Relaxed structures from a DFT study of interstitial F in amorphous Ga-Zn oxide (Ga:Zn = 1:2)

They can include metastable forms and reference structures, such as a clean host or a free molecule. Learned potentials proposed many of the starting structures, and made any amorphous part.

A periodic cell (Ga24O84Zn48), relaxed in r2SCAN:
156
Lattice="12.448 0 0 0 12.448 0 0 0 12.448" pbc="T T T"
O 6.484 0.059 0.113
Zn 12.396 10.467 0.106
Zn 8.888 2.745 0.203
O 11.454 12.137 0.238
Ga 8.346 12.267 0.221
Ga 11.69 4.324 0.278
Zn 6.407 4.41 0.319
O 10.815 5.911 0.325
Zn 9.371 9.027 0.333
Ga 8.999 5.802 0.368
O 10.763 2.84 0.695
O 2.849 7.334 0.733
Zn 11.893 7.458 0.704
O 2.942 12.348 0.718
Ga 2.453 1.644 0.894
Zn 12.01 1.407 0.968
O 7.05 2.704 0.972
Zn 2.431 5.48 1.124
O 4.021 2.566 1.179
O 5.707 9.133 1.152
Zn 5.592 1.349 1.284
O 6.048 6.066 1.314
Zn 7.143 7.779 1.276
O 0.684 4.644 1.38
Zn 4.6 7.366 1.355
Zn 2.242 10.703 1.591
O 9.035 12.079 1.868
O 8.703 5.271 2.146
O 8.691 8.564 2.082
O 1.158 1.924 2.239
O 0.349 10.657 2.173
Zn 10.862 11.524 2.25
O 12.225 7.803 2.524
Zn 7.376 2.589 2.908
Ga 5.102 9.682 2.855
O 3.594 10.68 2.888
Ga 0.974 3.805 3.023
O 2.75 4.581 2.998
Zn 6.939 5.482 2.989
O 6.366 0.906 3.075
Zn 4.267 3.271 3.074
O 9.216 2.511 3.24
Zn 7.703 11.927 3.221
O 11.475 0.649 3.335
O 4.654 7.929 3.285
Ga 12.339 9.388 3.433
Zn 9.761 4.34 3.475
O 6.508 10.522 3.591
O 6.062 3.859 3.7
O 10.576 10.035 3.675
Ga 9.188 8.589 3.799
Ga 0.73 1.054 3.862
O 11.733 4.477 3.897
Zn 11.895 6.443 3.856
Zn 3.487 12.153 4.063
Ga 10.055 1.336 4.296
O 3.886 1.748 4.274
O 7.198 6.859 4.313
O 1.109 2.73 4.642
O 1.264 6.567 4.64
O 10.204 7.233 4.631
Zn 2.872 5.62 4.703
O 1.641 12.228 4.693
Ga 5.529 7.414 4.829
Zn 5.656 1.018 4.878
O 8.989 12.377 4.869
O 0.542 9.421 5.186
O 8.393 9.375 5.276
O 8.639 4.363 5.359
Zn 9.861 10.726 5.408
O 4.569 6 5.508
Zn 8.581 6.283 5.542
Zn 6.544 10.335 5.483
Zn 6.78 3.718 5.552
O 4.731 11.828 5.585
Zn 2.803 2.477 5.708
Zn 12.093 3.577 5.65
O 10.762 2.122 5.811
Ga 1.058 7.795 5.96
O 5.446 8.822 5.95
Zn 0.911 11.175 6.133
O 6.907 1.753 6.157
O 2.829 4.286 6.527
Zn 10.595 7.982 6.525
Zn 8.279 0.453 6.655
Zn 9.501 3.373 6.833
Zn 3.919 9.322 6.929
O 12.17 7.075 6.963
Ga 3.667 12.245 7.018
Ga 4.426 5.108 7.124
O 2.53 7.94 7.051
O 10.286 9.858 7.103
O 7.385 11.169 7.096
O 2.688 1.32 7.241
O 5.793 3.942 7.23
O 8.84 7.27 7.179
O 2.52 10.778 7.253
O 11.982 12.14 7.302
Zn 8.258 9.174 7.363
O 12.439 3.119 7.501
Ga 11.455 1.483 7.745
O 9.476 1.493 7.912
Zn 5.981 2.134 7.895
Zn 1.711 3.827 8.025
O 10.094 4.732 8.01
O 5.005 0.413 8.257
Zn 11.77 5.727 8.313
Ga 11.257 10.777 8.369
Ga 6.109 11.351 8.431
O 4.956 9.97 8.463
Ga 2.534 7.066 8.631
O 4.049 6.019 8.687
Ga 9.162 6.193 8.674
O 1.257 5.722 8.965
Zn 1.836 10.329 9.13
Zn 2.992 1.184 9.184
O 0.011 9.709 9.246
O 7.919 9.078 9.325
O 7.543 5.908 9.417
O 10.655 6.887 9.511
Zn 8.577 1.22 9.577
O 6.948 2.304 9.621
O 11.795 1.431 9.671
O 2.208 2.941 9.687
O 10.087 11.371 9.698
O 7.245 11.985 9.772
O 2.679 8.426 9.935
O 2.227 12.003 9.961
Zn 7.167 4.177 10.098
Zn 4.658 9.114 10.129
Ga 8.468 10.59 10.124
Zn 11.612 8.277 10.305
Zn 7.258 7.539 10.444
Ga 0.594 2.484 10.489
Zn 4.629 5.945 10.605
Zn 6.031 0.931 10.764
Ga 1.227 5.472 10.816
Zn 10.903 0.26 10.935
O 4.134 1.297 10.949
O 12.375 4.184 10.981
O 5.399 7.62 11.013
O 5.411 4.268 11.092
Zn 3.754 3.245 11.2
O 4.65 10.744 11.191
Ga 3.327 11.968 11.406
O 9.084 1.053 11.491
O 0.65 7.142 11.462
O 2.836 5.032 11.6
O 8.308 4.427 11.798
Ga 2.143 8.251 11.762
O 8.248 10.491 11.976
O 1.095 1.843 12.114
O 8.317 7.407 12.144
O 11.166 9.017 12.121
O 1.794 9.965 12.24
Zn 6.064 10.571 12.428

A periodic cell (FGa24O84Zn48, charge -1), relaxed in r2SCAN:
157
Lattice="12.448 0 0 0 12.448 0 0 0 12.448" pbc="T T T"
Zn 12.309 10.435 0.118
Zn 6.029 10.578 0.112
O 6.499 0.048 0.167
Zn 8.912 2.751 0.22
Zn 6.426 4.38 0.211
O 11.384 12.132 0.246
Ga 11.72 4.38 0.325
O 10.774 5.938 0.306
Ga 8.369 12.252 0.259
Ga 8.978 5.785 0.43
Zn 4.838 7.312 0.361
Zn 9.387 9.031 0.412
O 2.973 7.317 0.723
Zn 11.934 7.411 0.746
O 2.808 12.439 0.716
Ga 2.399 1.793 0.829
O 10.764 2.894 0.764
Zn 11.971 1.414 0.971
O 7.08 2.703 1.005
Zn 2.465 5.485 1.182
O 5.678 9.034 1.175
Zn 5.602 1.336 1.349
O 4.052 2.503 1.275
O 6.072 6.048 1.258
O 0.55 4.887 1.566
Zn 7.161 7.742 1.571
Zn 2.157 10.773 1.56
O 9.004 12.041 1.933
O 1.131 2.064 2.236
O 8.687 5.242 2.2
O 8.678 8.706 2.17
O 0.272 10.698 2.195
Zn 10.848 11.571 2.346
O 12.171 7.867 2.554
Ga 4.918 9.509 2.83
O 3.526 10.664 2.838
Zn 7.434 2.505 2.934
O 2.789 4.654 2.998
Zn 6.856 5.392 2.961
O 6.398 0.836 3.118
Zn 4.244 3.294 3.133
Ga 0.983 3.928 3.108
Zn 7.624 11.761 3.224
O 11.483 0.694 3.431
O 9.243 2.498 3.431
Zn 9.785 4.339 3.513
O 4.456 7.873 3.54
Ga 12.348 9.429 3.488
O 6.356 10.384 3.569
O 6.106 3.776 3.733
O 10.592 10.074 3.795
Ga 0.76 1.145 3.861
Zn 11.943 6.493 3.887
Ga 9.237 8.641 3.863
O 11.706 4.545 3.986
Zn 3.466 12.122 4.048
Zn 3.147 6.344 4.065
O 7.209 6.867 4.207
O 3.85 1.739 4.3
Ga 10.102 1.327 4.474
O 1.358 6.668 4.586
O 1.068 2.797 4.706
O 10.195 7.242 4.654
O 1.613 12.244 4.651
Zn 5.609 1.032 4.886
Ga 5.615 7.418 4.928
O 9.012 12.354 4.941
O 0.577 9.415 5.221
O 4.613 5.929 5.326
O 8.339 9.383 5.302
O 8.738 4.341 5.46
Zn 8.579 6.259 5.452
Zn 6.423 10.339 5.473
Zn 9.842 10.708 5.533
Zn 6.851 3.705 5.588
O 4.707 11.793 5.578
Zn 12.089 3.746 5.737
Zn 2.795 2.485 5.756
Ga 1.106 7.775 6.009
O 10.874 2.089 6.052
Zn 0.953 11.162 6.119
O 6.853 1.745 6.176
O 5.591 8.724 6.175
Zn 8.132 0.377 6.644
Zn 10.555 7.897 6.59
O 2.851 4.172 6.66
Ga 4.393 5.106 6.942
O 12.155 7.001 6.877
Zn 9.453 3.342 7.023
Zn 3.952 9.22 7.038
Ga 3.643 12.207 7.029
O 7.301 11.114 7.102
O 2.568 1.218 7.21
O 5.806 3.983 7.212
O 8.779 7.135 7.178
O 2.498 7.943 7.175
O 10.202 9.737 7.176
Zn 8.133 9.074 7.339
O 2.524 10.732 7.26
O 11.915 11.959 7.314
O 12.143 3.951 7.601
Ga 11.207 1.182 7.763
O 9.336 1.277 7.941
Zn 5.93 2.191 7.923
Zn 1.605 3.998 8.046
O 4.972 0.434 8.239
Zn 11.897 5.74 8.349
O 4.301 6.26 8.374
Ga 11.231 10.589 8.426
O 4.932 10.004 8.537
Ga 6.073 11.381 8.452
O 9.044 4.263 8.596
Ga 8.988 6.104 8.714
Ga 2.691 7.07 8.805
O 1.354 5.787 9.079
Zn 1.811 10.285 9.148
Zn 2.861 1.212 9.159
O 8.01 9.089 9.333
O 12.437 9.548 9.284
O 10.605 6.736 9.389
Zn 8.485 1.194 9.636
O 11.738 1.47 9.569
O 2.077 2.946 9.604
O 7.368 6.096 9.603
O 6.869 2.251 9.667
O 10.122 11.353 9.724
O 7.208 11.952 9.815
Zn 7.496 4.1 9.973
Zn 5.339 5.997 9.972
O 2.668 8.612 9.956
O 2.187 11.993 9.954
Ga 8.486 10.615 10.148
Zn 4.592 9.229 10.227
Zn 11.62 8.064 10.352
Ga 0.514 2.545 10.489
Zn 7.419 7.751 10.625
F 3.197 6.3 10.703
Zn 5.963 0.901 10.819
Zn 10.922 0.275 10.923
O 4.077 1.339 10.939
Ga 1.431 5.358 10.923
O 12.337 4.233 11.004
O 5.458 4.348 10.985
O 5.489 7.729 11.007
Zn 3.867 3.309 11.237
O 4.6 10.814 11.334
Ga 3.251 12.041 11.428
O 9.092 1.046 11.52
O 0.672 7.049 11.528
O 8.338 4.424 11.801
Ga 2.134 8.208 11.773
O 8.265 10.484 12
O 0.973 1.741 12.063
O 2.46 4.308 12.085
O 11.139 8.941 12.106
O 8.303 7.428 12.322
O 1.703 9.908 12.295

A periodic cell (FGa24O84Zn48, charge -1), relaxed in HSE06:
157
Lattice="12.448 0 0 0 12.448 0 0 0 12.448" pbc="T T T"
Zn 12.31 10.428 0.131
Zn 6.018 10.581 0.107
O 6.498 0.05 0.159
Zn 8.914 2.753 0.205
Zn 6.433 4.386 0.203
O 11.396 12.134 0.245
Ga 11.717 4.38 0.319
O 10.772 5.932 0.321
Ga 8.362 12.249 0.253
Ga 8.978 5.785 0.44
Zn 4.845 7.317 0.363
Zn 9.374 9.032 0.407
O 10.767 2.893 0.749
O 2.979 7.301 0.712
O 2.797 12.432 0.7
Ga 2.397 1.779 0.831
Zn 11.927 7.409 0.754
Zn 11.979 1.42 0.955
O 7.085 2.707 1.005
Zn 2.461 5.469 1.17
O 5.681 9.04 1.183
Zn 5.612 1.344 1.347
O 4.042 2.49 1.278
O 6.08 6.051 1.259
O 0.552 4.864 1.554
Zn 7.163 7.748 1.568
Zn 2.164 10.764 1.555
O 9.001 12.027 1.918
O 1.127 2.051 2.233
O 8.689 5.238 2.203
O 8.693 8.685 2.174
O 0.275 10.697 2.2
Zn 10.85 11.579 2.354
O 12.183 7.869 2.562
Ga 4.923 9.51 2.837
O 3.54 10.669 2.827
Zn 7.44 2.506 2.931
O 2.779 4.652 2.995
Zn 6.856 5.389 2.961
O 6.401 0.841 3.117
Zn 4.238 3.286 3.135
Ga 0.981 3.92 3.098
Zn 7.621 11.768 3.214
O 11.48 0.69 3.452
O 9.245 2.497 3.454
Zn 9.787 4.336 3.521
O 4.454 7.878 3.541
Ga 12.355 9.432 3.487
O 6.361 10.386 3.57
O 6.107 3.771 3.732
O 10.599 10.068 3.794
Ga 0.756 1.141 3.854
Zn 11.955 6.498 3.899
Ga 9.255 8.638 3.859
O 11.717 4.548 3.975
Zn 3.135 6.341 4.066
Zn 3.462 12.107 4.062
O 7.189 6.847 4.223
O 3.849 1.739 4.306
Ga 10.106 1.329 4.491
O 1.359 6.687 4.605
O 1.612 12.251 4.648
O 1.066 2.789 4.691
O 10.196 7.237 4.654
Zn 5.604 1.031 4.882
Ga 5.599 7.407 4.928
O 9.021 12.358 4.951
O 0.587 9.429 5.215
O 4.59 5.933 5.334
O 8.352 9.366 5.298
O 8.741 4.348 5.474
Zn 8.571 6.268 5.46
Zn 6.438 10.312 5.471
Zn 9.836 10.702 5.525
Zn 6.854 3.703 5.588
O 4.707 11.794 5.581
Zn 12.098 3.734 5.724
Zn 2.784 2.471 5.76
Ga 1.113 7.8 6.017
O 10.879 2.085 6.069
Zn 0.966 11.172 6.123
O 6.848 1.744 6.173
O 5.582 8.716 6.163
Zn 8.127 0.381 6.64
Zn 10.547 7.905 6.58
O 2.85 4.154 6.67
Ga 4.382 5.098 6.94
O 12.161 7.052 6.89
Zn 9.472 3.359 7.034
Zn 3.957 9.219 7.042
Ga 3.656 12.201 7.037
O 7.309 11.108 7.097
O 2.575 1.2 7.209
O 5.795 3.982 7.201
O 8.788 7.133 7.187
O 2.499 7.952 7.186
O 10.199 9.745 7.177
O 2.53 10.736 7.268
O 11.915 11.956 7.325
Zn 8.151 9.074 7.352
O 12.132 3.992 7.578
Ga 11.195 1.165 7.772
O 9.335 1.27 7.944
Zn 5.936 2.194 7.919
Zn 1.588 4.014 8.044
O 4.984 0.424 8.236
Zn 11.905 5.774 8.338
O 4.29 6.248 8.371
Ga 11.225 10.588 8.427
Ga 6.082 11.376 8.44
O 4.948 9.999 8.533
O 9.046 4.271 8.605
Ga 8.994 6.107 8.722
Ga 2.693 7.072 8.808
O 1.355 5.796 9.082
Zn 2.823 1.207 9.155
Zn 1.804 10.282 9.152
O 8.017 9.094 9.343
O 12.425 9.557 9.293
O 10.603 6.742 9.394
Zn 8.478 1.191 9.635
O 11.735 1.474 9.567
O 2.054 2.941 9.589
O 7.372 6.103 9.6
O 6.871 2.253 9.665
O 10.12 11.351 9.724
O 7.208 11.948 9.805
Zn 7.5 4.107 9.974
Zn 5.344 6.006 9.964
O 2.667 8.608 9.961
O 2.183 11.988 9.961
Ga 8.485 10.621 10.147
Zn 4.584 9.236 10.222
Zn 11.617 8.07 10.363
Ga 0.505 2.553 10.49
Zn 7.416 7.751 10.627
F 3.194 6.305 10.695
Zn 5.956 0.897 10.801
Zn 10.918 0.27 10.923
O 4.072 1.342 10.931
Ga 1.422 5.362 10.919
O 12.334 4.235 11.004
O 5.461 4.354 10.98
O 5.488 7.737 11.005
Zn 3.867 3.317 11.22
O 4.596 10.82 11.33
Ga 3.257 12.053 11.418
O 9.089 1.038 11.519
O 0.673 7.044 11.533
O 8.341 4.432 11.806
Ga 2.134 8.195 11.775
O 8.261 10.488 11.993
O 0.981 1.756 12.059
O 2.459 4.314 12.06
O 11.136 8.938 12.122
O 8.303 7.423 12.324
O 1.697 9.882 12.309

A periodic cell (Ga24O84Zn48), relaxed in r2SCAN:
156
Lattice="12.448 0 0 0 12.448 0 0 0 12.448" pbc="T T T"
Zn 12.273 10.462 0.108
Zn 6.026 10.57 0.115
O 6.469 0.052 0.164
Zn 8.898 2.736 0.227
Zn 6.401 4.355 0.201
O 11.407 12.178 0.23
Ga 11.691 4.346 0.337
O 10.775 5.917 0.343
Ga 8.338 12.256 0.257
Ga 8.966 5.774 0.433
Zn 4.845 7.301 0.377
Zn 9.337 9.047 0.415
O 2.971 7.335 0.652
Zn 11.85 7.455 0.743
O 2.843 12.396 0.723
O 10.753 2.861 0.768
Ga 2.437 1.722 0.884
Zn 12.015 1.425 0.969
O 7.074 2.7 1.02
Zn 2.504 5.479 1.133
O 5.684 9.013 1.176
O 4.037 2.541 1.268
O 6.063 6.024 1.259
Zn 5.591 1.354 1.35
O 0.647 4.757 1.457
Zn 7.158 7.713 1.594
Zn 2.142 10.754 1.566
O 8.994 12.028 1.92
O 8.683 5.236 2.204
O 8.678 8.678 2.178
O 0.251 10.706 2.176
O 1.141 2.004 2.254
Zn 10.837 11.594 2.354
O 12.188 7.866 2.541
Ga 4.916 9.488 2.829
O 3.505 10.623 2.847
Zn 7.432 2.497 2.951
O 2.803 4.672 2.964
Zn 6.855 5.376 2.964
O 6.386 0.832 3.116
Zn 4.25 3.299 3.144
Ga 1.007 3.909 3.084
Zn 7.613 11.76 3.216
O 9.243 2.489 3.439
O 11.478 0.672 3.481
Zn 9.787 4.327 3.505
O 4.461 7.851 3.547
Ga 12.333 9.439 3.468
O 6.347 10.38 3.564
O 6.102 3.772 3.753
O 10.582 10.074 3.792
Ga 0.755 1.13 3.888
O 11.728 4.541 3.931
Zn 11.937 6.493 3.87
Ga 9.239 8.637 3.868
Zn 3.466 12.098 4.039
Zn 3.148 6.332 4.082
O 7.206 6.851 4.214
O 3.844 1.731 4.291
Ga 10.096 1.328 4.499
O 1.345 6.638 4.585
O 1.079 2.801 4.695
O 10.209 7.24 4.661
O 1.626 12.238 4.67
Zn 5.6 1.024 4.886
Ga 5.619 7.409 4.942
O 9.001 12.355 4.951
O 0.586 9.431 5.187
O 8.341 9.375 5.307
O 4.593 5.95 5.386
O 8.746 4.337 5.461
Zn 8.583 6.253 5.454
Zn 6.442 10.332 5.464
Zn 9.835 10.71 5.536
Zn 6.856 3.705 5.604
O 4.694 11.778 5.578
Zn 12.109 3.756 5.713
Zn 2.794 2.471 5.753
Ga 1.108 7.8 5.96
O 10.889 2.108 6.068
Zn 0.94 11.161 6.121
O 6.837 1.742 6.179
O 5.617 8.718 6.188
Zn 8.113 0.37 6.649
Zn 10.552 7.914 6.582
O 2.858 4.15 6.67
O 12.191 7.108 6.934
Zn 9.459 3.34 7.022
Ga 4.391 5.082 6.976
Zn 3.973 9.278 6.992
Ga 3.619 12.214 7.011
O 2.551 7.948 7.081
O 7.279 11.108 7.111
O 2.535 1.214 7.212
O 5.828 3.999 7.242
O 8.79 7.133 7.179
O 10.186 9.746 7.188
Zn 8.117 9.067 7.346
O 2.513 10.725 7.266
O 11.917 11.954 7.318
O 12.184 4.011 7.574
Ga 11.207 1.171 7.76
O 9.339 1.263 7.936
Zn 5.925 2.188 7.923
Zn 1.623 3.997 8.064
O 4.942 0.437 8.235
Zn 11.887 5.773 8.307
Ga 11.224 10.593 8.431
O 4.191 6.134 8.504
O 4.902 10.004 8.55
Ga 6.046 11.383 8.457
O 9.073 4.259 8.601
Ga 8.995 6.099 8.711
Ga 2.648 7.106 8.687
O 1.377 5.83 9.098
Zn 1.812 10.283 9.147
Zn 2.886 1.18 9.152
O 7.979 9.075 9.344
O 0 9.562 9.289
O 10.611 6.729 9.399
Zn 8.475 1.162 9.622
O 11.754 1.469 9.567
O 2.114 2.936 9.618
O 7.374 6.08 9.595
O 6.878 2.241 9.654
O 10.108 11.339 9.735
O 7.185 11.946 9.816
Zn 7.534 4.074 9.97
Zn 5.383 5.927 9.979
O 2.694 8.465 9.989
O 2.192 11.975 9.963
Ga 8.461 10.607 10.145
Zn 4.606 9.184 10.221
Zn 11.567 8.113 10.334
Ga 0.535 2.529 10.478
Zn 7.396 7.728 10.631
Zn 5.962 0.942 10.832
Zn 10.891 0.287 10.917
O 4.064 1.332 10.945
Ga 1.243 5.448 10.905
O 12.314 4.208 11.005
O 5.463 4.284 10.965
O 5.436 7.641 10.988
Zn 3.779 3.333 11.085
O 4.576 10.745 11.353
Ga 3.27 12.016 11.425
O 9.069 1.039 11.514
O 0.609 7.121 11.518
O 8.338 4.412 11.804
O 2.71 4.818 11.757
Ga 2.082 8.26 11.796
O 8.224 10.485 11.999
O 1.048 1.858 12.096
O 11.091 8.973 12.097
O 8.289 7.416 12.321
O 1.671 9.956 12.264

A periodic cell (Ga24O84Zn48), relaxed in HSE06:
156
Lattice="12.448 0 0 0 12.448 0 0 0 12.448" pbc="T T T"
Zn 12.275 10.455 0.121
Zn 6.016 10.573 0.11
O 6.469 0.053 0.156
Zn 8.899 2.738 0.213
Zn 6.404 4.359 0.191
O 11.417 12.177 0.229
Ga 8.333 12.252 0.249
Ga 11.688 4.346 0.334
Ga 8.964 5.774 0.443
O 10.771 5.911 0.354
Zn 4.856 7.308 0.374
Zn 9.326 9.047 0.408
O 2.981 7.315 0.635
O 2.827 12.395 0.707
O 10.754 2.862 0.756
Zn 11.844 7.45 0.751
Ga 2.433 1.716 0.885
Zn 12.02 1.431 0.953
O 7.078 2.702 1.017
Zn 2.495 5.466 1.124
O 5.687 9.019 1.184
Zn 5.601 1.357 1.349
O 4.029 2.524 1.277
O 6.072 6.027 1.257
O 0.641 4.745 1.453
Zn 7.16 7.721 1.593
Zn 2.147 10.751 1.562
O 8.99 12.014 1.906
O 1.136 1.998 2.25
O 8.685 5.233 2.207
O 8.695 8.657 2.18
O 0.255 10.705 2.181
Zn 10.838 11.601 2.362
O 12.197 7.869 2.547
Ga 4.92 9.491 2.836
O 3.52 10.632 2.834
Zn 7.436 2.499 2.945
O 2.791 4.668 2.963
Zn 6.854 5.372 2.962
O 6.389 0.837 3.116
Zn 4.242 3.29 3.147
Ga 1.003 3.904 3.077
Zn 7.609 11.767 3.205
O 11.475 0.673 3.494
O 9.242 2.49 3.462
Zn 9.787 4.324 3.514
O 4.456 7.857 3.548
Ga 12.34 9.44 3.468
O 6.352 10.38 3.566
O 6.102 3.768 3.749
O 10.589 10.069 3.792
Ga 0.751 1.128 3.88
O 11.737 4.544 3.926
Zn 11.947 6.497 3.88
Ga 9.258 8.636 3.863
Zn 3.136 6.329 4.081
Zn 3.461 12.085 4.054
O 7.184 6.832 4.228
O 3.844 1.732 4.3
Ga 10.099 1.331 4.512
O 1.345 6.659 4.6
O 1.076 2.794 4.682
O 10.21 7.237 4.66
O 1.622 12.246 4.665
Zn 5.596 1.023 4.883
Ga 5.602 7.399 4.94
O 9.012 12.359 4.961
O 0.593 9.443 5.183
O 8.355 9.358 5.303
O 4.57 5.954 5.393
O 8.745 4.346 5.473
Zn 8.574 6.265 5.46
Zn 6.461 10.303 5.463
Zn 9.831 10.705 5.528
Zn 6.856 3.704 5.6
O 4.692 11.78 5.582
Zn 12.116 3.744 5.705
Zn 2.781 2.458 5.757
Ga 1.114 7.822 5.968
O 10.89 2.105 6.082
Zn 0.951 11.172 6.123
O 6.834 1.742 6.177
O 5.607 8.71 6.176
Zn 8.111 0.374 6.645
Zn 10.55 7.92 6.574
O 2.859 4.133 6.68
O 12.197 7.144 6.94
Zn 9.466 3.354 7.029
Ga 4.382 5.075 6.974
Zn 3.977 9.277 6.996
Ga 3.632 12.209 7.02
O 2.547 7.959 7.096
O 7.288 11.104 7.105
O 2.542 1.198 7.213
O 5.819 3.999 7.232
O 8.802 7.13 7.187
O 10.188 9.753 7.187
O 2.518 10.73 7.273
O 11.916 11.954 7.327
Zn 8.139 9.066 7.359
O 12.181 4.04 7.559
Ga 11.197 1.161 7.768
O 9.338 1.258 7.94
Zn 5.934 2.192 7.92
Zn 1.613 4.009 8.065
O 4.954 0.429 8.232
Zn 11.899 5.8 8.297
Ga 11.219 10.595 8.43
Ga 6.055 11.379 8.443
O 4.182 6.127 8.501
O 4.917 10.001 8.545
O 9.079 4.267 8.608
Ga 9.005 6.101 8.717
Ga 2.65 7.106 8.69
O 1.381 5.837 9.105
Zn 1.801 10.286 9.147
Zn 2.854 1.175 9.151
O 12.437 9.572 9.295
O 10.614 6.735 9.4
O 7.989 9.08 9.353
Zn 8.47 1.161 9.622
O 11.752 1.471 9.567
O 2.096 2.933 9.611
O 7.382 6.086 9.591
O 6.881 2.245 9.653
O 10.105 11.338 9.734
O 7.185 11.944 9.806
Zn 7.543 4.082 9.97
Zn 5.393 5.939 9.965
O 2.694 8.457 9.995
O 2.188 11.971 9.971
Ga 8.46 10.613 10.144
Zn 4.597 9.191 10.216
Zn 11.568 8.117 10.346
Ga 0.527 2.534 10.481
Zn 7.397 7.727 10.632
Zn 5.957 0.938 10.815
Zn 10.889 0.28 10.918
O 4.062 1.334 10.936
Ga 1.235 5.446 10.905
O 12.31 4.208 11.007
O 5.46 4.296 10.959
O 5.439 7.65 10.982
Zn 3.779 3.342 11.063
O 4.57 10.749 11.351
Ga 3.276 12.026 11.418
O 9.068 1.032 11.514
O 0.612 7.114 11.524
O 8.337 4.419 11.808
O 2.692 4.802 11.751
Ga 2.082 8.247 11.799
O 8.22 10.488 11.992
O 1.053 1.87 12.093
O 11.09 8.969 12.113
O 8.29 7.411 12.324
O 1.666 9.932 12.278
